Relaxed structures from a DFT study of an O vacancy near the interface of amorphous HfO2 on amorphous InGaZnO4

They can include metastable forms and reference structures, such as a clean host or a free molecule. Learned potentials proposed many of the starting structures, and made any amorphous part.

A periodic cell (Ga40Hf80In40O319Zn40), relaxed in HSE06:
519
Lattice="11 11 0 -11 11 0 0 0 26.3517" pbc="T T T"
O -3.106 12.111 0.016
O 7.903 12.062 0.045
O -4.885 8.373 0.102
O 5.98 8.5 0.137
In 1.873 9.341 0.134
In -9.238 9.385 0.205
O 4.826 4.898 0.321
O -5.71 11.018 0.443
O 4.358 16.689 0.401
O -7.54 8.307 0.633
O 5.078 11.192 0.617
Ga 0.801 4.316 0.695
Ga 0.761 15.391 0.752
O -0.617 5.596 0.946
Zn -5.826 12.98 0.934
In -1.373 13.021 0.935
O -0.631 16.691 0.92
In -1.429 2.062 0.971
O 3.526 7.87 0.96
O 0.244 7.972 1.022
O 0.244 19.022 1.113
Zn 5.12 13.128 1.208
O -3.286 9.827 1.538
O 7.693 9.78 1.487
O -3.769 16.682 1.566
O -3.797 5.468 1.72
Zn -3.978 7.582 1.656
Zn 7.013 7.717 1.712
In -1.249 9.479 1.828
In -6.169 9.592 1.83
In 4.736 9.552 1.814
O -10.217 10.334 1.835
O 1.874 5.39 1.901
O 0.688 10.347 1.869
In -9.101 12.066 1.92
In -1.254 20.588 1.904
O 0.712 2.833 1.981
Zn 7.189 11.594 1.993
Zn -3.769 11.66 2.023
In 1.856 12.08 1.959
O 0.653 13.882 1.988
O 1.835 16.387 2.003
Zn -5.179 15.428 2.125
In 3.651 17.617 2.141
O -7.361 13.173 2.188
O -4.494 13.591 2.208
Ga -2.008 5.491 2.312
Ga -2.029 16.644 2.281
Ga 0.576 6.718 2.354
O -2.172 7.47 2.355
O 3.597 13.194 2.422
O 6.64 13.466 2.364
O -2.16 18.569 2.427
Ga 0.69 17.83 2.485
O -1.787 3.624 2.679
In 3.5 6.757 2.742
O 9.255 11.79 2.664
O -1.797 14.856 2.71
Zn 2.928 3.842 2.789
O -5.65 7.78 2.771
O -7.772 10.484 2.845
O -1.907 12.109 2.76
O 5.407 7.845 2.93
O 3.137 10.394 2.883
Zn 6.195 15.258 2.931
Zn 2.912 14.863 2.97
O 2.052 18.876 3.09
O 1.727 7.811 3.284
O 4.475 4.939 3.404
O -5.115 10.939 3.394
O 5.847 10.868 3.392
O 4.512 15.964 3.476
O -0.556 5.891 3.634
Ga -9.364 9.643 3.593
Ga 1.457 9.653 3.596
Zn -3.083 13.722 3.634
Zn -6.757 11.996 3.725
O -0.467 17.032 3.689
In 0.112 3.846 3.806
Zn 4.167 11.848 3.803
In 0.057 14.923 3.833
O -0.731 9.382 3.942
Zn 8.104 13.441 3.866
O -0.557 20.333 3.954
O -9.752 11.644 4.112
O 1.173 11.642 4.128
O 2.024 4.07 4.522
O -3.332 5.996 4.533
In -1.887 7.65 4.537
In 10.223 11.405 4.622
In -0.869 11.498 4.612
O 1.96 15.086 4.643
O -3.245 17.045 4.611
In -1.783 18.651 4.589
In -5.23 7.176 4.734
In 5.922 7.243 4.834
Ga 6.864 10.422 4.822
O 3.694 6.835 4.94
Ga -4.168 10.394 4.862
O -3.757 8.646 4.958
O 7.397 8.727 5.039
O 6.743 14.296 5.049
O 3.675 17.873 4.99
O -0.745 2.634 5.218
O 8.188 11.727 5.227
O -4.131 14.178 5.189
O -0.717 13.672 5.256
O 2.023 9.446 5.45
O -2.811 11.562 5.356
O -7.255 12.779 5.416
In 3.693 4.775 5.52
O -8.908 9.465 5.451
O 3.717 12.662 5.481
In 3.616 15.886 5.583
Ga -3.742 4.832 5.901
Ga -3.703 15.797 5.878
Ga 2.989 8.039 6.109
In -8.956 11.64 6.103
In 1.975 11.613 6.121
Zn -5.54 13.125 6.109
Zn 5.412 13.172 6.088
Ga -7.984 8.058 6.172
O -5.361 5.632 6.319
O -5.072 11.08 6.336
O 5.994 11.098 6.316
O -5.342 16.618 6.272
O -1.084 7.518 6.473
O -0.058 10.769 6.523
O -1.052 18.534 6.543
O -0.023 21.762 6.517
O 4.769 8.466 6.674
O -6.244 8.481 6.774
Zn 0.385 8.82 6.76
Zn 0.413 19.821 6.813
Ga -0.351 3.056 6.963
Ga -0.34 14.065 6.994
Ga -3.239 11.977 7.128
Ga 7.737 11.985 7.088
O 0.08 4.774 7.428
O -2.665 4.898 7.4
O 1.839 7.432 7.382
Ga 4.882 10.145 7.439
O -2.678 15.912 7.429
O 1.842 18.456 7.432
O 3.326 4.513 7.543
Ga -6.128 10.151 7.51
O 0.074 15.779 7.496
O 1.012 1.932 7.616
Ga -1.233 6.098 7.584
O 3.296 15.521 7.597
Ga -1.246 17.097 7.624
Zn 5.534 6.946 7.726
Zn -5.445 6.971 7.748
O -7.868 10.728 7.728
O 3.138 10.674 7.702
O 1.006 12.919 7.658
O 6.478 13.251 7.712
O -1.8 2.179 7.776
O -4.533 13.198 7.778
O -1.794 13.182 7.806
Zn 1.77 5.607 8.054
O 8.454 10.607 8.073
Zn 1.748 16.628 8.119
O -2.552 10.624 8.181
In 10.388 11.395 8.444
In -0.596 11.392 8.464
O -3.808 7.279 8.714
O 7.162 7.296 8.689
In -3.198 3.459 8.93
O 0.604 9.527 8.855
In -3.201 14.46 8.935
O 0.584 20.546 8.86
O 5.745 10.4 9.011
O -5.262 10.391 9.086
Zn 2.033 2.252 9.178
O 4.494 6.434 9.249
Zn 2.056 13.256 9.188
Ga 4.206 4.528 9.251
O -0.764 6.665 9.333
In -3.439 9.182 9.299
In 7.542 9.204 9.254
Ga -8.634 9.994 9.27
Ga 2.388 9.986 9.262
Ga 4.21 15.532 9.278
O 4.518 17.432 9.286
O -0.77 17.676 9.368
Zn -5.482 12.391 9.472
Zn 5.512 12.364 9.453
O -7.069 13.687 9.561
O 3.958 13.678 9.567
O -7.375 8.897 10.012
O 3.63 8.894 10.045
O -4.902 15.489 9.994
O 6.115 15.48 10.016
O 2.397 5.378 10.096
Ga -0.098 8.315 10.07
O 2.41 16.393 10.138
Ga -0.118 19.335 10.08
O -8.842 11.464 10.298
O 2.18 11.455 10.294
O -3.813 12.968 10.321
O 7.179 12.954 10.288
O -0.91 0.913 10.404
O -0.886 11.914 10.43
In 6.315 6.602 10.543
Ga 3.145 7.119 10.536
O -2.002 3.962 10.618
In -4.67 6.593 10.563
O -1.714 9.007 10.625
O -2.01 14.963 10.631
Ga 3.157 18.136 10.558
O -1.746 20.034 10.593
Ga -1.385 5.687 10.787
Ga -1.385 16.683 10.807
O 1.343 2.746 10.954
O 1.377 13.736 10.972
O 1.384 7.867 11.079
O -4.517 8.764 11.109
O 6.484 8.771 11.085
Ga -6.081 9.846 11.085
Ga 4.908 9.809 11.146
O 1.383 18.899 11.07
O 5.05 11.634 11.305
O -5.959 11.673 11.316
In -2.661 11.668 11.374
In 8.328 11.677 11.376
Ga 1.693 4.403 11.621
O -2.827 6.429 11.628
Zn -10.354 11.609 11.56
Zn 0.673 11.597 11.565
In -7.612 12.845 11.574
In 3.409 12.826 11.582
Ga 1.717 15.393 11.648
O -2.843 17.431 11.618
Zn -4.202 14.359 11.706
Zn 6.795 14.365 11.697
O -0.007 5.213 11.904
O -6.45 6.732 11.891
O 4.532 6.725 11.852
O -0.002 16.184 11.905
O 3.468 3.912 12.169
O 3.509 14.897 12.158
In -1.135 3.246 12.477
In -1.124 14.22 12.462
In -2.433 19.45 12.521
In -2.413 8.44 12.555
O 0.338 9.946 12.591
O 0.268 20.941 12.557
O -6.767 9.413 12.763
O 4.262 9.4 12.841
Ga 4.45 5.23 12.874
O -3.044 13.163 12.908
O 7.936 13.174 12.897
Ga 4.471 16.213 12.887
Ga 1.037 19.317 12.946
Ga 1.059 8.305 12.964
O -2.89 10.502 13.019
O 8.078 10.509 13.017
O -4.823 15.531 13.138
O -0.236 1.56 13.19
O -0.206 12.553 13.202
O 6.197 15.531 13.16
O -8.372 12.008 13.305
O 2.669 12.01 13.336
O -0.623 18.467 13.325
O -0.609 7.483 13.368
O 2.003 17.688 13.434
O 2.007 6.694 13.472
Zn -5.478 8.253 13.463
O 1.144 3.911 13.584
Zn 5.555 8.287 13.584
O 1.183 14.912 13.587
Zn -3.239 5.809 13.728
Zn -3.234 16.8 13.7
O -3.772 7.642 13.847
O 7.251 7.636 13.845
Zn 10.263 10.721 13.941
O -1.618 4.613 13.995
Zn -0.692 10.709 13.966
O -1.611 15.594 13.977
Hf 0.228 5.721 14.133
Zn -7.733 10.313 14.117
Hf 0.223 16.717 14.108
Zn 3.261 10.314 14.175
Hf 1.426 2.115 14.447
Hf 1.438 13.113 14.452
Hf -3.547 11.958 14.623
Hf 7.427 11.968 14.63
O 4.268 5.525 14.703
O 4.256 16.501 14.713
O 1.839 19.846 14.717
O 1.863 8.843 14.774
O -5.328 13.245 15.044
O 5.666 13.253 15.065
Hf 2.986 18.126 15.244
Hf 2.989 7.126 15.295
O -6.291 8.197 15.3
O 4.718 8.197 15.395
O -2.002 10.885 15.394
O 8.972 10.89 15.389
Hf -5.323 15.225 15.35
Hf 5.681 15.233 15.381
O -10.33 11.314 15.504
O 0.701 11.305 15.539
O -3.659 5.212 15.698
O -4.899 10.815 15.697
O -2.541 13.348 15.714
O 8.445 13.36 15.71
O -3.659 16.198 15.658
O 1.659 5.634 15.84
O 6.104 10.835 15.751
O -8.116 13.617 15.806
O 2.885 13.617 15.835
O 1.643 16.65 15.805
O 0.103 2.799 15.915
O -0.785 6.008 15.917
O 0.11 13.793 15.911
O -0.802 17.01 15.888
O -7.648 10.724 16.025
O 3.388 10.731 16.085
Hf -1.805 4.27 16.196
Hf -1.81 15.262 16.172
Hf -6.471 12.244 16.479
Hf 4.514 12.287 16.52
Hf -0.984 1.163 16.563
Hf -0.964 12.153 16.58
Hf -5.157 9.021 16.746
Hf -9.695 9.717 16.675
Hf 1.323 9.707 16.742
Hf 5.805 9.076 16.838
O -3.48 8.037 16.93
O 7.463 8.043 16.922
O -0.183 8.243 17.149
O 2.393 18.844 17.104
O -0.204 19.258 17.093
O 2.401 7.822 17.167
O -5.62 15.276 17.285
O 5.37 15.251 17.311
Hf 1.77 3.351 17.443
Hf 1.752 14.355 17.445
Hf 0.595 17.409 17.413
Hf 0.612 6.391 17.458
O -0.117 4.323 17.649
O -0.131 15.333 17.629
O -0.531 10.583 17.834
O 10.452 10.588 17.799
O -5.91 7.401 17.884
O -2.703 15.617 17.933
O -2.688 4.605 17.96
O 5.078 7.415 17.994
O -5.136 12.448 17.994
Hf -4.241 6.101 18.116
Hf -1.95 8.736 18.143
O 5.811 12.469 18.061
Hf -4.251 17.103 18.098
Hf -1.975 19.76 18.091
O -7.523 13.248 18.199
O -1.676 1.972 18.282
O -8.751 10.229 18.316
O -1.68 12.979 18.283
O 3.446 13.299 18.263
O 2.278 10.223 18.369
O -5.893 9.911 18.488
O 7.924 10.383 18.547
O 2.094 16.146 18.517
O 1.035 1.944 18.577
O 2.096 5.129 18.566
O 5.085 9.914 18.612
O -3.037 10.38 18.573
O 1.005 12.94 18.568
Hf -7.45 8.501 18.985
Hf 3.568 8.463 19.122
Hf -5.761 14.17 19.06
Hf 5.183 14.24 19.135
O -2.884 18.173 19.142
O -2.885 7.154 19.184
Hf -1.174 3.767 19.304
O -0.404 6.104 19.328
Hf -1.19 14.786 19.284
O -0.408 17.131 19.283
Hf -1.353 11.437 19.632
Hf 9.643 11.402 19.608
Hf -8.459 11.824 19.612
O -5.167 16.235 19.646
O -5.173 5.284 19.659
Hf -4.687 11.22 19.733
Hf 2.492 11.855 19.656
O 1.675 18.763 19.652
O 1.713 7.739 19.752
Hf 6.268 11.283 19.765
O -1.035 19.897 19.934
O -1.016 8.826 19.974
O -4.155 13.524 20.127
O 6.782 13.511 20.183
O -6.448 12.255 20.313
Hf 1.38 16.756 20.343
Hf 1.364 5.739 20.403
O 4.497 12.274 20.415
O -2.361 4.756 20.546
O -2.377 15.806 20.505
O -6.737 7.626 20.639
O -8.018 9.932 20.59
O -10.511 11.141 20.561
O 0.487 11.162 20.572
O -6.914 14.788 20.644
O -1.3 2.166 20.719
O 0.422 3.991 20.719
O 2.911 9.973 20.65
O -1.309 13.213 20.722
O 4.095 14.888 20.739
O 0.412 15.035 20.68
O 4.345 7.599 20.835
Hf -1.731 17.731 20.832
Hf -1.74 6.695 20.9
O -2.906 11.174 20.914
O 8.079 11.166 20.89
Hf 0.812 20.107 20.989
Hf 0.757 9.122 21.075
O -8.758 12.955 21.311
Hf 4.64 5.558 21.433
O -5.021 9.928 21.422
O 2.212 13.014 21.355
O 5.928 10.015 21.519
Hf 4.67 16.772 21.554
Hf -3.511 3.561 21.734
Hf -3.498 14.584 21.703
O 0.168 18.044 21.7
Hf 0.36 2.189 21.848
O 0.17 6.963 21.787
O -3.078 7.844 21.849
O -3.12 18.845 21.796
Hf 0.327 13.262 21.897
O 2.58 5.907 21.982
O 2.536 16.957 21.953
O -4.494 5.245 22.23
Hf -6.904 13.289 22.211
O -4.525 16.325 22.247
Hf -6.817 9.26 22.258
Hf 4.066 9.498 22.295
Hf 4.048 13.458 22.275
Hf -3.098 9.799 22.41
Hf 7.878 9.792 22.363
O -0.928 9.623 22.491
O -0.973 20.526 22.54
O 2.029 8.696 22.624
O 2.07 19.707 22.579
O -6.942 11.273 22.828
O -4.842 13.394 22.761
O -2.002 16.661 22.79
O -2.064 5.63 22.855
O 6.095 13.422 22.895
O 4.214 4.222 23.095
O -5.896 7.44 23.061
O 4.192 15.394 23.15
O -2.307 2.837 23.185
O 3.897 11.301 23.159
O -2.288 13.883 23.158
O 0.557 0.761 23.414
Hf 1.517 17.977 23.416
O 0.326 3.328 23.512
Hf -3.752 6.732 23.53
Hf 1.535 6.922 23.492
O 0.579 11.877 23.469
O 0.313 14.478 23.489
Hf -3.58 17.759 23.526
O 4.336 8.492 24
O -2.418 11.1 24.008
O 8.48 11.109 23.981
O -3.661 8.719 24.124
O 7.287 8.742 24.071
O -7.932 13.159 24.127
O 3.07 13.425 24.133
Hf -1.369 4.383 24.315
Hf -1.383 15.431 24.309
Hf -0.622 21.363 24.338
Hf -0.547 10.378 24.357
O -4.795 11.143 24.441
O -6.982 9.348 24.494
Hf -3.725 12.931 24.481
Hf 7.32 12.923 24.521
O 0.124 5.859 24.636
O 0.38 8.399 24.61
O 0.083 17.047 24.565
O 5.88 6.175 24.684
O 6.079 11.261 24.655
O 2.971 17.415 24.655
O 2.959 6.131 24.795
Hf -6.783 11.4 24.848
O -5.136 5.868 24.852
O 0.64 19.646 24.878
Hf 1.104 2.012 24.978
Hf 1.112 13.18 25.026
Hf 3.865 4.074 25.057
Hf 4.167 11.886 25.122
Hf 3.874 15.435 25.118
O -2.454 17.351 25.218
O -2.516 6.305 25.257
Hf -6.399 7.503 25.28
O -3.103 14.74 25.307
O -3.004 3.645 25.432
O -5.746 13.433 25.396
Hf 4.486 7.317 25.522
O 5.14 13.722 25.674
Hf -0.826 7.261 25.796
Hf -3.686 10.006 25.785
Hf 7.272 9.988 25.758
O -1.711 20.205 25.837
O -0.214 0.716 25.907
O -0.41 3.288 25.943
O -1.668 9.249 25.903
O -0.195 11.793 25.912
O -0.465 14.379 25.948
O 2.06 14.947 25.889
Hf -0.789 18.296 25.864
O 2.144 3.574 26.003
O -8.563 11.428 26.096
Zn -4.168 16.107 26.09
Zn -4.012 5.095 26.212
O 2.466 12.17 26.267
